Relaxed structures from a DFT study of a Si vacancy near the interface of pseudomorphic Si0.5Ge0.5 on Si(001)

They can include metastable forms and reference structures, such as a clean host or a free molecule. Learned potentials proposed many of the starting structures, and made any amorphous part.

A periodic cell (Ge120Si359, charge +2), relaxed in HSE06:
479
Lattice="12.174 12.174 0 -12.174 12.174 0 0 0 33.1968" pbc="T T T"
Si -0.584 1.819 0.676
Ge -1.831 5.472 0.669
Ge 1.832 6.67 0.719
Si -6.711 7.968 0.689
Si 5.463 7.969 0.69
Ge -3.06 9.163 0.704
Ge 9.114 9.165 0.704
Ge 0.627 10.311 0.702
Si -7.908 11.573 0.729
Si 4.267 11.574 0.729
Ge -4.267 12.771 0.693
Ge 7.907 12.772 0.692
Si -0.583 13.993 0.676
Si -9.132 15.195 0.734
Si 3.044 15.196 0.734
Si -5.503 16.441 0.673
Si 6.671 16.441 0.672
Ge -1.831 17.647 0.669
Ge 1.833 18.844 0.718
Ge 0.627 22.485 0.702
Ge 0.024 0.022 2.112
Ge -1.179 3.629 2.1
Si 2.411 4.815 2.113
Ge -6.102 6.112 2.052
Ge 6.072 6.113 2.053
Ge -2.389 7.318 2.131
Si 1.227 8.497 2.126
Si -7.281 9.765 2.096
Si 4.893 9.767 2.097
Si -3.698 10.963 2.127
Si 8.476 10.964 2.127
Ge 0.025 12.196 2.113
Si -8.523 13.382 2.112
Si 3.652 13.382 2.113
Ge -4.928 14.628 2.109
Ge 7.247 14.629 2.109
Ge -1.178 15.803 2.1
Si 2.412 16.989 2.112
Ge -2.389 19.494 2.131
Si 1.227 20.671 2.125
Si 0.624 4.259 3.522
Ge 4.227 5.477 3.499
Ge -4.278 6.732 3.527
Si -0.538 7.88 3.519
Ge -9.118 9.152 3.508
Ge 3.056 9.153 3.508
Si -5.495 10.365 3.511
Si 6.679 10.367 3.511
Ge -1.859 11.558 3.508
Ge 10.315 11.559 3.509
Si -10.312 12.791 3.515
Si 1.864 12.792 3.515
Si -6.734 13.965 3.518
Si 5.441 13.966 3.519
Ge -3.049 15.218 3.521
Ge 9.124 15.218 3.523
Si 0.626 16.433 3.521
Ge 4.228 17.65 3.499
Ge -4.278 18.907 3.527
Si -0.537 20.054 3.519
Ge 1.22 2.429 4.944
Si 0.022 6.066 4.886
Si 3.644 7.308 4.899
Si -4.891 8.567 4.894
Si 7.282 8.568 4.895
Ge -1.182 9.702 4.905
Si -9.709 11.008 4.903
Si 2.466 11.008 4.904
Si -6.097 12.173 4.897
Si 6.078 12.174 4.899
Ge 1.223 14.604 4.944
Ge -7.316 15.794 4.941
Ge 4.859 15.794 4.944
Si 0.024 18.24 4.886
Si 3.645 19.481 4.898
Ge -1.182 21.876 4.905
Ge -3.681 4.876 4.966
Ge -2.452 13.388 4.992
Ge 9.721 13.388 4.993
Ge -3.68 17.05 4.964
Ge -1.782 5.48 6.347
Ge 1.841 6.663 6.31
Ge -6.702 7.905 6.287
Ge 5.47 7.907 6.288
Ge -3.054 9.091 6.32
Ge 0.643 10.425 6.332
Si -7.91 11.601 6.274
Si 4.264 11.602 6.276
Si -4.331 12.793 6.325
Si 7.843 12.794 6.328
Ge -1.78 17.653 6.344
Ge 1.843 18.836 6.311
Ge -3.055 21.266 6.319
Ge 0.643 22.599 6.333
Si -0.601 1.817 6.377
Si 3.033 3.059 6.364
Si -0.6 13.991 6.374
Si 3.035 15.234 6.368
Si -5.492 16.394 6.352
Si 6.682 16.394 6.355
Si -1.184 3.629 7.723
Si 2.461 4.853 7.745
Ge 1.199 8.528 7.734
Ge -7.325 9.781 7.695
Ge 4.847 9.782 7.699
Ge -3.626 10.991 7.717
Ge 8.549 10.991 7.719
Ge -8.521 13.392 7.741
Ge 3.656 13.392 7.744
Si -4.917 14.59 7.712
Si 7.258 14.59 7.716
Si -1.181 15.802 7.721
Ge -6.095 18.228 7.748
Ge 1.201 20.701 7.733
Si 0.005 0.042 7.786
Si -2.457 7.281 7.758
Si 0.007 12.217 7.784
Si 2.465 17.029 7.75
Ge 6.08 18.229 7.752
Si -2.455 19.455 7.753
Si 4.242 5.446 9.146
Si -4.254 6.697 9.123
Ge -5.476 10.373 9.144
Ge 6.698 10.374 9.147
Si -1.795 11.55 9.136
Si 10.378 11.548 9.141
Si -6.693 14.043 9.141
Si 5.482 14.043 9.146
Ge -3.047 15.19 9.069
Ge 9.126 15.191 9.075
Si -4.254 18.87 9.117
Ge 0.628 4.242 9.155
Ge -0.649 7.906 9.183
Ge -9.141 9.156 9.176
Ge 3.028 9.158 9.18
Si -10.357 12.799 9.159
Si 1.818 12.798 9.16
Ge 0.629 16.414 9.156
Si 4.247 17.623 9.156
Ge -0.65 20.079 9.178
Ge -3.661 4.873 10.515
Si -9.777 11.002 10.531
Si 2.396 11.005 10.54
Ge -2.436 13.359 10.544
Ge 9.735 13.358 10.548
Si -7.346 15.817 10.529
Si 4.832 15.818 10.536
Ge -3.657 17.046 10.507
Si 1.263 2.42 10.57
Si 0.037 6.079 10.564
Ge 3.657 7.265 10.578
Ge -4.864 8.505 10.563
Ge 7.315 8.499 10.559
Si -1.264 9.76 10.553
Ge -6.068 12.241 10.569
Ge 6.109 12.241 10.575
Si 1.27 14.592 10.571
Si 0.039 18.254 10.558
Ge 3.662 19.447 10.585
Si -1.263 21.926 10.553
Ge -1.803 5.495 11.944
Ge 0.575 10.371 11.942
Ge -7.962 11.609 11.944
Ge 4.213 11.608 11.949
Ge -5.508 16.396 11.94
Ge -1.803 17.669 11.939
Ge 0.582 22.542 11.933
Ge -0.573 1.81 11.967
Si 3.049 3.055 11.954
Si 1.825 6.639 11.97
Si -6.677 7.894 11.978
Si 5.491 7.888 11.96
Si -3.053 9.189 11.958
Si 9.119 9.184 11.961
Si -4.239 12.797 12
Si 7.935 12.797 12.01
Ge -0.57 13.979 11.964
Si 3.053 15.224 11.959
Ge 6.667 16.397 11.954
Si 1.823 18.81 11.966
Ge 1.215 8.487 13.339
Ge -7.292 9.746 13.35
Ge 4.888 9.727 13.337
Si -8.539 13.436 13.342
Ge 1.216 20.66 13.333
Ge -1.218 3.658 13.409
Si 2.434 4.844 13.367
Ge 6.058 6.073 13.404
Ge -2.487 7.348 13.364
Si -3.616 10.994 13.359
Si 8.563 10.983 13.356
Si -0.024 12.165 13.4
Si 12.153 12.156 13.384
Si 3.649 13.435 13.354
Si -4.842 14.601 13.366
Si 7.334 14.6 13.379
Ge -1.205 15.831 13.399
Si 2.437 17.023 13.362
Ge 6.055 18.254 13.413
Ge -2.479 19.509 13.368
Ge -10.351 12.794 14.741
Ge 1.831 12.788 14.745
Si 0.634 4.281 14.761
Si 4.22 5.464 14.793
Si -4.268 6.668 14.79
Ge -0.637 7.953 14.802
Ge 3.064 9.076 14.789
Ge -5.424 10.39 14.785
Ge 6.735 10.384 14.765
Si -1.833 11.558 14.771
Si 10.355 11.563 14.758
Ge -6.696 14.006 14.755
Ge 5.483 14.006 14.778
Si -3.073 15.238 14.759
Si 9.098 15.245 14.781
Si 0.641 16.448 14.759
Si 4.212 17.623 14.796
Si -4.284 18.841 14.795
Ge -0.631 20.128 14.805
Ge 3.06 21.247 14.794
Ge 1.211 2.469 16.189
Si -3.664 4.871 16.17
Ge 0.006 6.076 16.196
Si 3.651 7.245 16.202
Ge -4.864 8.499 16.202
Ge 7.323 8.498 16.196
Si -1.232 9.796 16.198
Ge -9.741 10.95 16.195
Ge 2.446 10.947 16.204
Si -6.112 12.214 16.221
Si 6.087 12.177 16.199
Ge -2.465 13.427 16.188
Ge 9.722 13.397 16.16
Ge 1.228 14.641 16.189
Si -7.318 15.819 16.181
Si 4.865 15.845 16.179
Si -3.635 17.018 16.174
Ge 0.019 18.246 16.188
Si 3.653 19.419 16.197
Si -1.23 21.968 16.188
Si 6.689 16.443 17.539
Si -5.509 16.517 17.481
Si -0.624 1.842 17.579
Si -1.861 5.471 17.56
Si 1.842 6.7 17.587
Si -6.724 7.886 17.571
Si 5.462 7.88 17.553
Si -3.028 9.161 17.566
Si 0.584 10.353 17.575
Si -7.896 11.557 17.579
Si 4.296 11.556 17.576
Si -4.299 12.785 17.585
Si 7.891 12.778 17.569
Si -0.609 13.999 17.578
Si -9.108 15.237 17.575
Si 3.082 15.222 17.576
Si -1.846 17.645 17.562
Si 1.848 18.868 17.588
Si -3.014 21.324 17.574
Si 0.579 22.532 17.575
Si 0.01 0.019 18.927
Si -1.238 3.661 18.935
Si 2.439 4.873 18.94
Si -2.436 7.316 18.925
Si 1.212 8.527 18.929
Si -7.309 9.723 18.926
Si 4.878 9.716 18.933
Si 8.526 10.965 18.929
Si -0.001 12.178 18.934
Si -8.47 13.407 18.903
Si 3.669 13.385 18.93
Si 7.296 14.618 18.912
Si -1.266 15.811 18.907
Si 2.431 17.032 18.935
Si 6.079 18.248 18.927
Si -2.422 19.483 18.917
Si 1.213 20.701 18.923
Si -3.67 10.983 18.959
Si -6.08 18.239 18.96
Si 0.602 4.263 20.283
Si 4.254 5.482 20.3
Si -4.265 6.693 20.28
Si -0.608 7.902 20.288
Si 3.041 9.135 20.286
Si -5.485 10.32 20.292
Si 6.704 10.342 20.288
Si -1.82 11.558 20.292
Si 10.356 11.577 20.291
Si -10.32 12.797 20.287
Si 1.834 12.78 20.282
Si -6.655 13.998 20.285
Si 5.485 14.004 20.29
Si -3.047 15.208 20.32
Si 9.116 15.217 20.288
Si 0.585 16.423 20.291
Si 4.255 17.643 20.299
Si -4.248 18.887 20.282
Si -0.604 20.082 20.286
Si 3.037 21.307 20.285
Si 1.223 2.44 21.637
Si -3.656 4.87 21.646
Si -1.219 9.726 21.649
Si -9.733 10.963 21.639
Si 2.437 10.959 21.648
Si -6.05 12.168 21.63
Si 6.091 12.173 21.643
Si -2.466 13.363 21.646
Si 9.736 13.396 21.648
Si 1.211 14.602 21.639
Si -7.259 15.836 21.63
Si -3.69 17.044 21.634
Si -0.003 18.256 21.642
Si 3.648 19.478 21.643
Si -1.215 21.915 21.639
Si 0.001 6.083 21.651
Si 3.652 7.315 21.653
Si -4.867 8.505 21.656
Si 7.307 8.526 21.655
Si 4.869 15.822 21.654
Si -0.606 1.827 23.002
Si -1.828 5.475 23.005
Si 1.827 6.697 23.006
Si -6.7 7.908 23.006
Si 5.48 7.916 23.009
Si -3.043 9.122 23.011
Si 0.608 10.345 23.002
Si -7.914 11.581 22.993
Si 4.264 11.568 23.003
Si -4.264 12.77 23.033
Si 7.914 12.779 23.007
Si -0.614 14.01 22.999
Si -9.117 15.204 22.987
Si 3.038 15.217 23.005
Si -5.477 16.439 23.032
Si 6.696 16.436 23.01
Si -1.823 17.635 22.995
Si 1.826 18.866 23.005
Si -3.037 21.305 23.006
Si 0.609 22.526 23
Si 0 0.002 24.361
Si -1.214 3.652 24.363
Si 2.452 4.869 24.352
Si 6.084 6.097 24.378
Si -2.433 7.297 24.369
Si 1.216 8.522 24.366
Si -7.295 9.744 24.351
Si 4.87 9.743 24.364
Si -3.65 10.94 24.379
Si 8.523 10.955 24.366
Si -0.014 12.169 24.357
Si -8.513 13.396 24.361
Si 3.649 13.391 24.361
Si -4.867 14.606 24.377
Si 7.306 14.607 24.364
Si -1.226 15.821 24.367
Si 2.431 17.041 24.363
Si 6.085 18.259 24.369
Si -2.442 19.47 24.356
Si 1.216 20.697 24.357
Si -3.04 3.039 25.724
Si 0.618 4.259 25.714
Si 4.261 5.476 25.729
Si -4.261 6.691 25.727
Si -0.608 7.912 25.727
Si -9.13 9.137 25.71
Si 3.043 9.132 25.72
Si -5.482 10.342 25.729
Si 6.696 10.346 25.724
Si -1.827 11.562 25.732
Si 10.348 11.565 25.724
Si -10.347 12.786 25.718
Si 1.819 12.789 25.714
Si -6.695 14 25.73
Si 5.477 14 25.72
Si -3.043 15.213 25.735
Si 0.607 16.438 25.724
Si 4.259 17.649 25.724
Si -4.257 18.868 25.73
Si -0.609 20.082 25.717
Si 1.223 2.439 27.079
Si -3.65 4.863 27.084
Si 0.007 6.086 27.081
Si 3.647 7.306 27.08
Si -4.871 8.515 27.085
Si 7.304 8.522 27.084
Si -1.218 9.736 27.09
Si -9.737 10.959 27.072
Si 2.43 10.96 27.073
Si -6.088 12.17 27.083
Si 6.085 12.174 27.078
Si -2.434 13.387 27.093
Si 9.741 13.39 27.086
Si 1.215 14.611 27.08
Si -7.302 15.825 27.087
Si 4.871 15.823 27.081
Si -3.652 17.04 27.09
Si -0.003 18.263 27.084
Si 3.65 19.481 27.071
Si -1.221 21.91 27.079
Si -0.602 1.826 28.44
Si 3.045 3.045 28.443
Si -1.822 5.473 28.44
Si 1.827 6.7 28.445
Si -6.701 7.904 28.435
Si 5.475 7.906 28.435
Si -3.049 9.13 28.446
Si 9.127 9.132 28.444
Si 0.612 10.352 28.439
Si -7.916 11.564 28.438
Si 4.256 11.568 28.433
Si -4.266 12.78 28.445
Si 7.908 12.781 28.44
Si -0.604 14.001 28.445
Si 3.044 15.22 28.439
Si -5.477 16.429 28.449
Si 6.697 16.428 28.444
Si -1.826 17.651 28.446
Si 1.827 18.877 28.439
Si 0.612 22.524 28.431
Si -1.212 3.649 29.802
Si 2.441 4.874 29.802
Si 6.079 6.082 29.8
Si -2.441 7.299 29.798
Si 1.219 8.531 29.8
Si -7.307 9.732 29.787
Si 4.866 9.735 29.784
Si -3.656 10.959 29.805
Si 8.518 10.961 29.802
Si -12.161 12.176 29.796
Si 0.013 12.177 29.802
Si -8.524 13.391 29.799
Si 3.649 13.392 29.797
Si -4.875 14.601 29.81
Si 7.299 14.601 29.806
Si -1.213 15.824 29.805
Si 2.44 17.049 29.796
Si 6.079 18.253 29.797
Si -2.444 19.477 29.801
Si 1.219 20.706 29.796
Si -0.613 7.918 31.145
Si 6.682 10.349 31.15
Si -1.818 11.573 31.15
Si 10.357 11.573 31.147
Si -0.613 20.093 31.145
Si 0.621 4.253 31.157
Si 4.26 5.479 31.173
Si -4.275 6.693 31.156
Si -9.125 9.133 31.156
Si 3.05 9.134 31.157
Si -5.492 10.347 31.152
Si -10.337 12.778 31.17
Si 1.838 12.78 31.172
Si -6.71 14.001 31.168
Si 5.464 14.001 31.166
Si -3.042 15.21 31.159
Si 9.132 15.209 31.156
Si 0.622 16.429 31.156
Si 4.26 17.653 31.17
Si -4.276 18.87 31.159
Si 1.237 2.433 32.531
Si -3.689 4.853 32.501
Si 0.006 6.091 32.484
Si 3.669 7.319 32.521
Si -4.896 8.521 32.51
Si 7.276 8.524 32.51
Si -1.219 9.746 32.496
Si -9.7 10.957 32.528
Si 2.475 10.958 32.528
Si -6.12 12.163 32.513
Si 6.054 12.164 32.512
Si -2.406 13.395 32.518
Si 9.768 13.395 32.516
Si 1.238 14.609 32.531
Si -7.33 15.821 32.538
Si 4.844 15.82 32.536
Si -3.69 17.028 32.503
Si 0.007 18.266 32.483
Si 3.669 19.492 32.52
Si -1.219 21.921 32.495

A periodic cell (Ge120Si359, charge +1, net moment 1 μB), relaxed in HSE06:
479
Lattice="12.174 12.174 0 -12.174 12.174 0 0 0 33.1968" pbc="T T T"
Si -0.584 1.819 0.675
Ge -1.831 5.471 0.667
Ge 1.833 6.669 0.717
Si -6.711 7.967 0.686
Si 5.464 7.969 0.689
Ge -3.06 9.163 0.703
Ge 9.115 9.165 0.702
Ge 0.627 10.311 0.701
Si -7.908 11.573 0.726
Si 4.268 11.574 0.728
Ge -4.268 12.771 0.691
Ge 7.907 12.772 0.69
Si -0.583 13.993 0.675
Si -9.132 15.195 0.732
Si 3.043 15.195 0.733
Si -5.503 16.441 0.672
Si 6.67 16.44 0.669
Ge -1.83 17.647 0.667
Ge 1.833 18.843 0.717
Ge 0.627 22.485 0.701
Ge 0.024 0.022 2.112
Ge -1.179 3.629 2.1
Si 2.412 4.815 2.112
Ge -6.102 6.111 2.05
Ge 6.073 6.113 2.052
Ge -2.389 7.318 2.13
Si 1.228 8.497 2.125
Si -7.282 9.765 2.094
Si 4.893 9.767 2.097
Si -3.698 10.963 2.127
Si 8.477 10.964 2.127
Ge 0.025 12.197 2.112
Si -8.523 13.382 2.111
Si 3.652 13.382 2.112
Ge -4.927 14.629 2.109
Ge 7.246 14.629 2.108
Ge -1.178 15.803 2.099
Si 2.412 16.989 2.112
Ge -2.388 19.494 2.13
Si 1.227 20.671 2.124
Si 0.625 4.26 3.521
Ge 4.227 5.477 3.499
Ge -4.279 6.733 3.526
Si -0.538 7.881 3.519
Ge -9.118 9.153 3.508
Ge 3.056 9.154 3.508
Si -5.496 10.366 3.51
Si 6.68 10.368 3.511
Ge -1.859 11.56 3.508
Ge 10.315 11.56 3.509
Si -10.311 12.791 3.514
Si 1.863 12.793 3.515
Si -6.734 13.966 3.518
Si 5.441 13.967 3.519
Ge -3.049 15.219 3.522
Ge 9.124 15.219 3.522
Si 0.626 16.434 3.521
Ge 4.228 17.65 3.499
Ge -4.277 18.908 3.527
Si -0.537 20.055 3.519
Ge 1.221 2.43 4.943
Si 0.022 6.067 4.887
Si 3.644 7.309 4.899
Si -4.893 8.567 4.893
Si 7.282 8.569 4.896
Ge -1.183 9.703 4.904
Si -9.709 11.009 4.903
Si 2.466 11.01 4.904
Si -6.097 12.174 4.898
Si 6.078 12.176 4.9
Ge 1.223 14.606 4.945
Ge -7.316 15.794 4.943
Ge 4.859 15.795 4.944
Si 0.024 18.241 4.887
Si 3.645 19.482 4.899
Ge -1.182 21.878 4.906
Ge -3.682 4.877 4.966
Ge -2.452 13.389 4.992
Ge 9.72 13.39 4.993
Ge -3.68 17.051 4.965
Ge -1.782 5.481 6.347
Ge 1.841 6.664 6.311
Ge -6.703 7.906 6.29
Ge 5.47 7.909 6.289
Ge -3.056 9.093 6.319
Ge 0.643 10.427 6.332
Si -7.911 11.602 6.275
Si 4.264 11.604 6.276
Si -4.331 12.795 6.326
Si 7.843 12.797 6.329
Ge -1.78 17.656 6.347
Ge 1.843 18.838 6.312
Ge -3.055 21.269 6.323
Ge 0.643 22.601 6.334
Si -0.601 1.82 6.376
Si 3.033 3.059 6.366
Si -0.6 13.994 6.376
Si 3.035 15.236 6.369
Si -5.492 16.396 6.353
Si 6.682 16.395 6.357
Si -1.185 3.63 7.725
Si 2.461 4.854 7.746
Ge 1.199 8.53 7.734
Ge -7.327 9.782 7.697
Ge 4.848 9.786 7.699
Ge -3.626 10.992 7.718
Ge 8.548 10.995 7.723
Ge -8.521 13.392 7.744
Ge 3.656 13.394 7.746
Si -4.916 14.592 7.714
Si 7.257 14.593 7.72
Si -1.181 15.805 7.724
Ge 1.2 20.702 7.735
Si 0.005 0.046 7.786
Si -2.46 7.283 7.757
Si 0.007 12.219 7.784
Si 2.464 17.031 7.751
Ge -6.094 18.23 7.75
Ge 6.079 18.228 7.756
Si -2.455 19.458 7.756
Si 4.242 5.449 9.148
Si -4.254 6.695 9.126
Ge -5.477 10.373 9.146
Si -1.794 11.552 9.136
Si 10.38 11.556 9.142
Si -6.694 14.045 9.143
Ge -3.047 15.195 9.072
Ge 9.126 15.193 9.079
Si -4.254 18.875 9.12
Ge 0.627 4.243 9.157
Ge -0.652 7.908 9.179
Ge -9.142 9.157 9.18
Ge 3.029 9.161 9.179
Ge 6.696 10.38 9.15
Si -10.358 12.799 9.163
Si 1.817 12.801 9.161
Si 5.481 14.046 9.15
Ge 0.63 16.419 9.161
Si 4.244 17.623 9.16
Ge -0.65 20.084 9.182
Ge -3.659 4.873 10.522
Si -9.779 11.001 10.537
Si 2.399 11.009 10.538
Ge -2.435 13.361 10.543
Si -7.345 15.82 10.531
Si 4.83 15.82 10.542
Ge -3.657 17.051 10.51
Si 1.263 2.421 10.573
Si 0.032 6.083 10.56
Ge 3.657 7.27 10.577
Ge -4.865 8.503 10.564
Ge 7.314 8.507 10.56
Si -1.262 9.761 10.552
Ge -6.07 12.24 10.571
Ge 6.105 12.246 10.582
Ge 9.735 13.362 10.555
Si 1.269 14.596 10.573
Si 0.039 18.26 10.564
Ge 3.658 19.447 10.59
Si -1.26 21.936 10.553
Ge 0.579 10.369 11.938
Ge -7.964 11.611 11.947
Ge -5.51 16.406 11.944
Ge -1.803 17.678 11.943
Ge 0.582 22.541 11.945
Ge -0.571 1.81 11.975
Si 3.048 3.059 11.954
Ge -1.799 5.492 11.952
Si 1.817 6.644 11.962
Si -6.679 7.89 11.979
Si 5.489 7.895 11.96
Si -3.05 9.184 11.955
Si 9.123 9.198 11.955
Ge 4.209 11.614 11.957
Si -4.239 12.799 11.998
Si 7.934 12.801 12.016
Ge -0.571 13.985 11.966
Si 3.05 15.228 11.967
Ge 6.666 16.397 11.96
Si 1.821 18.816 11.978
Ge 1.218 8.49 13.339
Ge -7.3 9.741 13.348
Ge 4.887 9.734 13.339
Si -3.614 10.99 13.35
Si -8.537 13.441 13.344
Ge -1.209 3.657 13.423
Si 2.429 4.857 13.356
Ge 6.056 6.088 13.401
Ge -2.485 7.346 13.368
Si 8.562 10.989 13.36
Si -0.016 12.165 13.391
Si 12.157 12.157 13.394
Si 3.642 13.441 13.364
Si -4.843 14.603 13.36
Si 7.333 14.603 13.388
Ge -1.211 15.836 13.401
Si 2.43 17.024 13.371
Ge 6.052 18.253 13.419
Ge -2.48 19.53 13.359
Ge 1.214 20.662 13.355
Ge -10.344 12.798 14.75
Si 0.65 4.277 14.773
Si 4.21 5.47 14.776
Si -4.268 6.663 14.793
Ge -0.631 7.947 14.804
Ge 3.064 9.08 14.794
Ge -5.421 10.374 14.771
Ge 6.735 10.386 14.77
Si -1.822 11.542 14.752
Si 10.357 11.562 14.764
Ge 1.82 12.796 14.759
Ge -6.699 14.028 14.753
Ge 5.479 14.01 14.787
Si 9.102 15.242 14.789
Si -3.083 15.256 14.757
Si 0.63 16.451 14.769
Si 4.207 17.626 14.803
Si -4.272 18.854 14.777
Ge -0.64 20.121 14.821
Ge 3.063 21.256 14.814
Ge -2.441 13.426 16.149
Si -3.666 17.049 16.148
Ge 1.243 2.47 16.212
Si -3.664 4.868 16.177
Ge 0.014 6.073 16.203
Si 3.657 7.251 16.198
Ge -4.869 8.491 16.205
Ge 7.32 8.5 16.194
Si -1.228 9.791 16.197
Ge -9.727 10.966 16.217
Ge 2.444 10.951 16.207
Si -6.131 12.204 16.188
Si 6.088 12.181 16.203
Ge 9.733 13.397 16.171
Ge 1.202 14.647 16.209
Si 4.853 15.847 16.188
Si -7.31 15.864 16.158
Ge -0.007 18.232 16.213
Si 3.644 19.417 16.209
Si -1.228 21.969 16.2
Si -4.247 12.64 17.464
Si 6.683 16.442 17.544
Si -5.49 16.465 17.483
Si -0.604 1.841 17.584
Si -1.856 5.464 17.563
Si 1.854 6.697 17.59
Si -6.73 7.885 17.579
Si 5.462 7.885 17.562
Si -3.023 9.142 17.563
Si 0.584 10.352 17.581
Si -7.876 11.58 17.604
Si 4.293 11.567 17.581
Si 7.896 12.777 17.573
Si -0.642 14.006 17.602
Si -9.055 15.238 17.584
Si 3.064 15.228 17.584
Si -1.888 17.613 17.572
Si 1.832 18.863 17.596
Si -3.015 21.318 17.578
Si 0.587 22.538 17.584
Si -1.226 3.658 18.939
Si 2.461 4.87 18.942
Si -2.438 7.302 18.93
Si 1.216 8.524 18.93
Si -7.302 9.727 18.933
Si 4.883 9.727 18.925
Si 8.546 10.966 18.933
Si -12.104 12.212 18.939
Si -0.015 12.175 18.938
Si 3.659 13.391 18.932
Si -8.295 13.469 18.946
Si 7.296 14.616 18.915
Si 2.367 17.015 18.947
Si -6.077 18.235 18.918
Si 6.058 18.24 18.934
Si -2.435 19.469 18.919
Si 1.209 20.701 18.929
Si -3.662 10.954 18.972
Si -1.45 15.752 18.95
Si 0.619 4.26 20.282
Si 4.286 5.473 20.296
Si -4.276 6.687 20.282
Si -0.606 7.899 20.29
Si -9.136 9.135 20.287
Si 3.049 9.135 20.284
Si -5.488 10.328 20.31
Si 6.713 10.34 20.285
Si -1.827 11.565 20.31
Si 10.39 11.585 20.285
Si -10.219 12.829 20.272
Si 1.823 12.782 20.284
Si 5.481 14.003 20.289
Si -6.328 14.092 20.273
Si -3.393 15.073 20.28
Si 9.121 15.215 20.287
Si 0.479 16.389 20.274
Si 4.218 17.631 20.296
Si -4.264 18.86 20.278
Si -0.613 20.073 20.284
Si 1.247 2.437 21.635
Si -3.655 4.867 21.645
Si 0.008 6.078 21.649
Si 3.663 7.306 21.644
Si 7.309 8.513 21.646
Si -9.717 10.974 21.637
Si 2.434 10.956 21.645
Si -6.035 12.19 21.648
Si 6.093 12.169 21.639
Si 9.746 13.393 21.646
Si 1.186 14.602 21.636
Si -7.229 15.826 21.634
Si -3.708 17.008 21.627
Si -0.022 18.24 21.639
Si 3.641 19.474 21.642
Si -1.21 21.913 21.635
Si -4.868 8.503 21.658
Si -1.221 9.723 21.65
Si -2.496 13.375 21.657
Si 4.86 15.82 21.653
Si -0.591 1.824 22.993
Si -1.823 5.469 23.002
Si 1.836 6.694 23.001
Si -6.703 7.904 23.004
Si 5.482 7.917 23.008
Si -3.042 9.115 23.016
Si 0.607 10.343 23.002
Si -7.895 11.583 22.991
Si 4.262 11.568 22.999
Si 7.918 12.776 23.001
Si -0.637 14 22.994
Si -9.09 15.206 22.979
Si 3.022 15.216 22.995
Si 6.691 16.433 23.005
Si -1.849 17.618 22.981
Si 1.813 18.857 22.994
Si -3.037 21.301 22.997
Si 0.618 22.529 22.989
Si -4.253 12.741 23.065
Si -5.48 16.456 23.055
Si 2.462 4.864 24.345
Si -7.294 9.744 24.349
Si -2.445 19.461 24.344
Si 1.215 20.694 24.346
Si -1.206 3.645 24.356
Si 6.082 6.108 24.393
Si -2.43 7.29 24.369
Si 1.219 8.517 24.361
Si 4.87 9.744 24.361
Si -3.645 10.921 24.403
Si 8.524 10.951 24.36
Si -12.17 12.172 24.356
Si -0.019 12.169 24.354
Si -8.51 13.393 24.36
Si 3.642 13.392 24.354
Si -4.867 14.602 24.379
Si 7.307 14.604 24.357
Si -1.229 15.819 24.363
Si 2.428 17.04 24.359
Si 6.085 18.256 24.366
Si -3.037 3.035 25.715
Si 0.626 4.257 25.706
Si 4.259 5.479 25.734
Si -4.26 6.686 25.725
Si -0.604 7.908 25.725
Si -9.129 9.132 25.702
Si 3.043 9.131 25.717
Si -5.484 10.329 25.737
Si 6.697 10.346 25.719
Si -1.821 11.553 25.741
Si 10.35 11.562 25.717
Si -10.344 12.784 25.713
Si 1.815 12.786 25.709
Si -6.693 13.997 25.731
Si 5.474 13.999 25.711
Si -3.043 15.21 25.736
Si 0.602 16.435 25.718
Si 4.256 17.646 25.718
Si -4.254 18.873 25.733
Si -0.613 20.079 25.704
Si 1.224 2.436 27.074
Si -3.648 4.857 27.079
Si 0.01 6.081 27.076
Si 3.645 7.307 27.082
Si -4.872 8.505 27.089
Si 7.306 8.525 27.085
Si -1.212 9.729 27.094
Si -9.737 10.955 27.066
Si 2.43 10.96 27.069
Si -6.088 12.166 27.083
Si 6.084 12.174 27.072
Si -2.433 13.384 27.093
Si 9.742 13.386 27.08
Si 1.214 14.61 27.075
Si -7.302 15.823 27.087
Si 4.871 15.821 27.076
Si -3.651 17.04 27.088
Si -0.003 18.263 27.077
Si 3.649 19.478 27.067
Si -1.221 21.906 27.072
Si -0.602 1.825 28.434
Si 3.045 3.043 28.441
Si -1.82 5.47 28.435
Si 1.826 6.699 28.445
Si -6.703 7.898 28.435
Si 5.476 7.906 28.434
Si -3.047 9.126 28.446
Si 9.129 9.134 28.442
Si 0.616 10.349 28.44
Si -7.917 11.56 28.436
Si 4.257 11.566 28.429
Si -4.266 12.777 28.444
Si 7.908 12.781 28.434
Si -0.603 13.999 28.444
Si 3.044 15.218 28.434
Si -5.477 16.429 28.447
Si 6.697 16.424 28.439
Si -1.825 17.652 28.443
Si 1.826 18.875 28.433
Si 0.612 22.521 28.424
Si -1.211 3.646 29.798
Si 2.441 4.872 29.8
Si 6.08 6.081 29.798
Si -2.44 7.295 29.796
Si 1.22 8.529 29.801
Si -7.307 9.729 29.785
Si 4.867 9.735 29.782
Si -3.655 10.956 29.804
Si 8.519 10.963 29.799
Si -12.161 12.174 29.791
Si 0.014 12.175 29.801
Si -8.524 13.388 29.796
Si 3.649 13.391 29.793
Si -4.875 14.599 29.807
Si 7.299 14.599 29.803
Si -1.212 15.824 29.802
Si 2.44 17.048 29.792
Si 6.079 18.248 29.796
Si -2.443 19.477 29.798
Si 1.219 20.704 29.791
Si -0.613 7.917 31.145
Si -5.492 10.345 31.15
Si 6.683 10.349 31.147
Si -1.818 11.572 31.148
Si 10.357 11.574 31.143
Si -0.612 20.093 31.142
Si 0.621 4.252 31.155
Si 4.261 5.479 31.171
Si -4.275 6.691 31.153
Si -9.126 9.131 31.153
Si 3.052 9.133 31.157
Si -10.338 12.776 31.167
Si 1.839 12.779 31.17
Si -6.71 13.999 31.166
Si 5.464 14 31.162
Si -3.042 15.21 31.156
Si 9.132 15.208 31.152
Si 0.623 16.429 31.153
Si 4.259 17.65 31.167
Si -4.275 18.87 31.157
Si 1.237 2.432 32.529
Si -3.689 4.851 32.499
Si 0.007 6.089 32.483
Si 3.67 7.318 32.521
Si -4.896 8.52 32.507
Si 7.277 8.524 32.508
Si -1.219 9.745 32.495
Si -9.7 10.956 32.525
Si 2.476 10.957 32.527
Si -6.12 12.162 32.511
Si 6.055 12.164 32.51
Si -2.406 13.394 32.516
Si 9.769 13.395 32.514
Si 1.239 14.609 32.529
Si -7.329 15.819 32.536
Si 4.844 15.818 32.535
Si -3.689 17.028 32.501
Si 0.007 18.266 32.481
Si 3.668 19.491 32.517
Si -1.218 21.921 32.492
